Relaxed structures from a DFT study of atomic F adsorbed on Mo(321) precovered with 16.2 Si per nm²

They can include metastable forms and reference structures, such as a clean host or a free molecule. Learned potentials proposed many of the starting structures, and made any amorphous part.

A slab (FMo66Si18), relaxed in rev-vdW-DF2 with the first 30 atoms held:
85
Lattice="9.9571 0 0 -1.9914 11.1768 0 0 0 25" pbc="T T F"
Mo 0 0 6
Mo 7.966 1.863 6
Mo 5.974 3.726 6
Mo 3.983 5.588 6
Mo 1.991 7.451 6
Mo 0 9.314 6
Mo 2.987 0.532 6.841
Mo 0.996 2.395 6.841
Mo 8.961 4.258 6.841
Mo 6.97 6.121 6.841
Mo 4.978 7.983 6.841
Mo 2.987 9.846 6.841
Mo 5.974 1.065 7.683
Mo 3.983 2.927 7.683
Mo 1.991 4.79 7.683
Mo 0 6.653 7.683
Mo 7.966 8.516 7.683
Mo 5.974 10.379 7.683
Mo 8.961 1.597 8.525
Mo 6.97 3.46 8.525
Mo 4.978 5.322 8.525
Mo 2.987 7.185 8.525
Mo 0.996 9.048 8.525
Mo -0.996 10.911 8.525
Mo 3.983 0.266 9.366
Mo 1.991 2.129 9.366
Mo 0 3.992 9.366
Mo 7.966 5.854 9.366
Mo 5.974 7.717 9.366
Mo 3.983 9.58 9.366
Mo 6.976 0.798 10.173
Mo 4.98 2.665 10.167
Mo 2.983 4.526 10.187
Mo 1 6.391 10.232
Mo -0.993 8.248 10.214
Mo 6.973 10.112 10.203
Mo 7.999 3.186 11.038
Mo 6.029 5.046 11.045
Mo 4.001 6.917 11.038
Mo 2.028 8.769 11.047
Mo 0.02 10.63 11.046
Mo 0.046 1.312 11.063
Mo 3.002 1.832 11.897
Mo 1.003 3.71 11.886
Mo -0.976 5.574 11.935
Mo 7.007 7.432 11.895
Mo 5.004 9.299 11.894
Mo 3.026 11.163 11.867
Mo 5.965 2.394 12.627
Mo 3.99 4.245 12.63
Mo 7.965 0.525 12.658
Mo 0.012 7.963 12.74
Mo 2.001 6.079 12.768
Mo 7.955 9.818 12.763
Mo 8.97 2.895 13.534
Mo 4.991 6.605 13.461
Mo 1.084 10.377 13.487
Mo 7.011 4.779 13.629
Mo 3.001 8.481 13.607
Mo 1.044 1.031 13.667
Mo 4.044 1.613 14.436
Mo 2.084 3.451 14.366
Mo 7.994 7.318 14.44
Mo 5.867 8.931 14.442
Mo 4.023 10.969 14.397
Mo 0.019 5.215 14.518
Si 8.914 0.204 14.901
Si 4.937 4.07 14.94
Si 6.74 2.145 14.995
Si 1.034 7.574 14.983
Si -0.726 9.841 15.094
Si 3.67 7.001 15.657
Si 0.292 2.499 15.827
Si 6.022 6.315 15.819
Si 1.838 10.581 15.912
Si 8.207 3.481 16.163
Si 2.146 5.215 16.203
Si 2.348 1.373 16.394
Si 3.828 9.26 16.356
Si 8.295 5.786 16.483
Si 7.585 8.91 16.462
Si 3.615 3.353 16.788
Si 5.805 10.57 16.819
Si 0.482 6.593 17.106
F 7.875 8.425 17.992

A slab (FMo66Si18), relaxed in rev-vdW-DF2 with the first 30 atoms held:
85
Lattice="9.9571 0 0 -1.9914 11.1768 0 0 0 25" pbc="T T F"
Mo 0 0 6
Mo 7.966 1.863 6
Mo 5.974 3.726 6
Mo 3.983 5.588 6
Mo 1.991 7.451 6
Mo 0 9.314 6
Mo 2.987 0.532 6.841
Mo 0.996 2.395 6.841
Mo 8.961 4.258 6.841
Mo 6.97 6.121 6.841
Mo 4.978 7.983 6.841
Mo 2.987 9.846 6.841
Mo 5.974 1.065 7.683
Mo 3.983 2.927 7.683
Mo 1.991 4.79 7.683
Mo 0 6.653 7.683
Mo 7.966 8.516 7.683
Mo 5.974 10.379 7.683
Mo 8.961 1.597 8.525
Mo 6.97 3.46 8.525
Mo 4.978 5.322 8.525
Mo 2.987 7.185 8.525
Mo 0.996 9.048 8.525
Mo -0.996 10.911 8.525
Mo 3.983 0.266 9.366
Mo 1.991 2.129 9.366
Mo 0 3.992 9.366
Mo 7.966 5.854 9.366
Mo 5.974 7.717 9.366
Mo 3.983 9.58 9.366
Mo 6.972 0.794 10.175
Mo 4.975 2.662 10.176
Mo 2.984 4.526 10.198
Mo 1.012 6.39 10.23
Mo -0.992 8.247 10.198
Mo 6.973 10.109 10.19
Mo 7.995 3.184 11.029
Mo 6.02 5.053 11.048
Mo 2.03 8.773 11.05
Mo 0.05 1.317 11.06
Mo 4.022 6.912 11.067
Mo 0.028 10.636 11.053
Mo 3.002 1.827 11.911
Mo 1.02 3.698 11.875
Mo -0.968 5.556 11.901
Mo 7.009 7.417 11.906
Mo 5.001 9.281 11.886
Mo 3.017 11.162 11.889
Mo 7.968 0.523 12.638
Mo 5.973 2.393 12.638
Mo 3.994 4.248 12.646
Mo 0.022 7.968 12.7
Mo 7.95 9.832 12.71
Mo 2.026 6.1 12.771
Mo 8.964 2.881 13.52
Mo 1.06 10.353 13.536
Mo 7.021 4.741 13.626
Mo 5.035 6.592 13.592
Mo 3.035 8.502 13.615
Mo 1.036 1.028 13.716
Mo 4.05 1.631 14.437
Mo 2.063 3.478 14.37
Mo 0.051 5.23 14.417
Mo 8.033 7.265 14.354
Mo 5.965 8.999 14.391
Mo 4.036 11.012 14.371
Si 8.886 0.25 14.928
Si 4.907 4.096 14.972
Si 0.996 7.651 14.974
Si -0.9 9.725 15.033
Si 6.79 2.248 15.052
Si 3.585 6.993 15.674
Si 0.142 2.695 15.814
Si 1.879 10.643 15.936
Si 8.067 5.294 16.144
Si 6.135 6.763 16.103
Si 2.223 1.412 16.307
Si 2.001 5.283 16.257
Si 3.849 9.28 16.299
Si 7.58 8.722 16.66
Si 3.491 3.399 16.782
Si 5.877 10.464 16.824
Si 8.021 3.045 16.904
Si 0.057 6.574 16.92
F 7.742 2.676 18.454

A slab (FMo66Si18), relaxed in rev-vdW-DF2 with the first 30 atoms held:
85
Lattice="9.9571 0 0 -1.9914 11.1768 0 0 0 25" pbc="T T F"
Mo 0 0 6
Mo 7.966 1.863 6
Mo 5.974 3.726 6
Mo 3.983 5.588 6
Mo 1.991 7.451 6
Mo 0 9.314 6
Mo 2.987 0.532 6.841
Mo 0.996 2.395 6.841
Mo 8.961 4.258 6.841
Mo 6.97 6.121 6.841
Mo 4.978 7.983 6.841
Mo 2.987 9.846 6.841
Mo 5.974 1.065 7.683
Mo 3.983 2.927 7.683
Mo 1.991 4.79 7.683
Mo 0 6.653 7.683
Mo 7.966 8.516 7.683
Mo 5.974 10.379 7.683
Mo 8.961 1.597 8.525
Mo 6.97 3.46 8.525
Mo 4.978 5.322 8.525
Mo 2.987 7.185 8.525
Mo 0.996 9.048 8.525
Mo -0.996 10.911 8.525
Mo 3.983 0.266 9.366
Mo 1.991 2.129 9.366
Mo 0 3.992 9.366
Mo 7.966 5.854 9.366
Mo 5.974 7.717 9.366
Mo 3.983 9.58 9.366
Mo 6.97 0.799 10.191
Mo 4.974 2.654 10.179
Mo 2.984 4.522 10.192
Mo 1.003 6.393 10.223
Mo -0.99 8.244 10.204
Mo 6.974 10.123 10.207
Mo 7.996 3.174 11.04
Mo 6.022 5.044 11.027
Mo 4.001 6.918 11.03
Mo 0.025 10.637 11.05
Mo 0.044 1.319 11.063
Mo 2.018 8.775 11.055
Mo 3.001 1.822 11.921
Mo 1.003 3.722 11.886
Mo -0.965 5.56 11.917
Mo 7.001 7.44 11.861
Mo 5.005 9.304 11.876
Mo 3.022 11.162 11.89
Mo 3.989 4.241 12.635
Mo 7.977 0.514 12.707
Mo 5.964 2.398 12.67
Mo 0.015 7.968 12.725
Mo 7.968 9.82 12.728
Mo 2.002 6.091 12.777
Mo 5.003 6.611 13.43
Mo 8.98 2.926 13.524
Mo 7.014 4.764 13.592
Mo 3.07 8.48 13.591
Mo 1.072 10.341 13.567
Mo 1.005 1.046 13.671
Mo 2.066 3.486 14.347
Mo 7.983 7.227 14.349
Mo 4.028 10.979 14.361
Mo 4.009 1.62 14.467
Mo 5.981 8.963 14.456
Mo -0.008 5.295 14.588
Si 4.954 4.031 14.928
Si 8.932 0.169 14.996
Si 6.873 2.066 15.011
Si 1.097 7.653 14.961
Si -0.822 9.752 15.027
Si 6.048 6.219 15.744
Si 3.76 7.057 15.669
Si 0.198 2.697 15.836
Si 2.046 10.525 15.874
Si 8.111 3.752 16.058
Si 2.225 5.272 16.138
Si 2.16 1.466 16.252
Si 4.165 9.268 16.333
Si 7.819 8.607 16.564
Si 8.302 6.109 16.696
Si 3.584 3.347 16.76
Si 6.203 10.307 17
Si 0.633 6.676 17.097
F 1.482 10.238 17.381

A slab (FMo66Si18), relaxed in rev-vdW-DF2 with the first 30 atoms held:
85
Lattice="9.9571 0 0 -1.9914 11.1768 0 0 0 25" pbc="T T F"
Mo 0 0 6
Mo 7.966 1.863 6
Mo 5.974 3.726 6
Mo 3.983 5.588 6
Mo 1.991 7.451 6
Mo 0 9.314 6
Mo 2.987 0.532 6.841
Mo 0.996 2.395 6.841
Mo 8.961 4.258 6.841
Mo 6.97 6.121 6.841
Mo 4.978 7.983 6.841
Mo 2.987 9.846 6.841
Mo 5.974 1.065 7.683
Mo 3.983 2.927 7.683
Mo 1.991 4.79 7.683
Mo 0 6.653 7.683
Mo 7.966 8.516 7.683
Mo 5.974 10.379 7.683
Mo 8.961 1.597 8.525
Mo 6.97 3.46 8.525
Mo 4.978 5.322 8.525
Mo 2.987 7.185 8.525
Mo 0.996 9.048 8.525
Mo -0.996 10.911 8.525
Mo 3.983 0.266 9.366
Mo 1.991 2.129 9.366
Mo 0 3.992 9.366
Mo 7.966 5.854 9.366
Mo 5.974 7.717 9.366
Mo 3.983 9.58 9.366
Mo 6.977 0.794 10.184
Mo 4.982 2.664 10.174
Mo 2.979 4.521 10.189
Mo 0.998 6.384 10.22
Mo -0.991 8.245 10.209
Mo 6.973 10.116 10.202
Mo 6.021 5.049 11.045
Mo 4.003 6.913 11.044
Mo 2.026 8.768 11.048
Mo 0.025 10.639 11.043
Mo 0.042 1.327 11.07
Mo 8.002 3.188 11.051
Mo 3.006 1.835 11.903
Mo 1.009 3.701 11.89
Mo -0.975 5.569 11.913
Mo 6.996 7.428 11.874
Mo 4.995 9.277 11.884
Mo 3.03 11.158 11.866
Mo 5.973 2.401 12.641
Mo 3.991 4.247 12.64
Mo 7.98 0.532 12.678
Mo 0.016 7.971 12.724
Mo 7.942 9.82 12.716
Mo 1.996 6.08 12.751
Mo 4.981 6.604 13.51
Mo 1.076 10.352 13.482
Mo 8.967 2.898 13.586
Mo 7.022 4.791 13.627
Mo 3.024 8.453 13.639
Mo 1.04 1.042 13.695
Mo 4.01 10.949 14.327
Mo 4.044 1.605 14.417
Mo 2.085 3.484 14.39
Mo 8.051 7.243 14.392
Mo 5.971 8.955 14.433
Mo 0.071 5.259 14.467
Si 8.928 0.164 14.939
Si 4.991 4.011 14.91
Si 6.816 2.057 14.972
Si 1.054 7.543 15.015
Si -0.78 9.85 15.026
Si 0.287 2.59 15.828
Si 3.658 7.028 15.754
Si 6.039 6.441 15.852
Si 1.9 10.538 15.888
Si 2.122 5.251 16.236
Si 8.08 5.303 16.232
Si 2.322 1.348 16.324
Si 3.955 9.303 16.326
Si 7.75 8.804 16.54
Si 8.114 2.975 16.704
Si 3.681 3.277 16.713
Si -0.489 7.12 16.869
Si 5.998 10.436 16.925
F 1.569 5.279 17.782

A slab (FMo66Si18), relaxed in rev-vdW-DF2 with the first 30 atoms held:
85
Lattice="9.9571 0 0 -1.9914 11.1768 0 0 0 25" pbc="T T F"
Mo 0 0 6
Mo 7.966 1.863 6
Mo 5.974 3.726 6
Mo 3.983 5.588 6
Mo 1.991 7.451 6
Mo 0 9.314 6
Mo 2.987 0.532 6.841
Mo 0.996 2.395 6.841
Mo 8.961 4.258 6.841
Mo 6.97 6.121 6.841
Mo 4.978 7.983 6.841
Mo 2.987 9.846 6.841
Mo 5.974 1.065 7.683
Mo 3.983 2.927 7.683
Mo 1.991 4.79 7.683
Mo 0 6.653 7.683
Mo 7.966 8.516 7.683
Mo 5.974 10.379 7.683
Mo 8.961 1.597 8.525
Mo 6.97 3.46 8.525
Mo 4.978 5.322 8.525
Mo 2.987 7.185 8.525
Mo 0.996 9.048 8.525
Mo -0.996 10.911 8.525
Mo 3.983 0.266 9.366
Mo 1.991 2.129 9.366
Mo 0 3.992 9.366
Mo 7.966 5.854 9.366
Mo 5.974 7.717 9.366
Mo 3.983 9.58 9.366
Mo 6.973 0.798 10.189
Mo 4.975 2.652 10.176
Mo 2.983 4.52 10.187
Mo 1.001 6.393 10.223
Mo -0.989 8.247 10.208
Mo 6.974 10.12 10.199
Mo 7.992 3.184 11.033
Mo 6.025 5.04 11.026
Mo 4 6.915 11.031
Mo 0.049 1.322 11.064
Mo 2.023 8.777 11.051
Mo 0.022 10.643 11.071
Mo 3.003 1.826 11.938
Mo 1.004 3.712 11.89
Mo -0.966 5.56 11.919
Mo 6.997 7.431 11.859
Mo 5.005 9.299 11.868
Mo 3.028 11.171 11.884
Mo 4.003 4.239 12.636
Mo 8.011 0.529 12.677
Mo 5.976 2.389 12.674
Mo 0.014 7.969 12.734
Mo 7.95 9.816 12.726
Mo 1.995 6.105 12.764
Mo 5 6.604 13.43
Mo 9.014 2.926 13.535
Mo 1.079 10.34 13.536
Mo 7.018 4.755 13.604
Mo 3.06 8.492 13.596
Mo 1.016 1.026 13.819
Mo 2.11 3.563 14.308
Mo 7.985 7.228 14.346
Mo 4.083 10.969 14.322
Mo 4.013 1.589 14.505
Mo 5.973 8.936 14.45
Mo 0.003 5.307 14.587
Si 4.946 4.025 14.937
Si 8.872 0.152 14.996
Si 6.877 2.062 15.012
Si 1.092 7.683 14.984
Si -0.838 9.723 15.012
Si 6.044 6.236 15.745
Si 3.753 7.052 15.665
Si 0.251 2.793 15.833
Si 2.099 10.471 15.861
Si 2.147 1.358 16.148
Si 8.112 3.751 16.057
Si 2.233 5.259 16.174
Si 4.07 9.278 16.369
Si 7.783 8.609 16.565
Si 8.302 6.101 16.682
Si 3.599 3.314 16.764
Si 6.138 10.3 16.991
Si 0.629 6.67 17.102
F 1.846 0.608 17.564
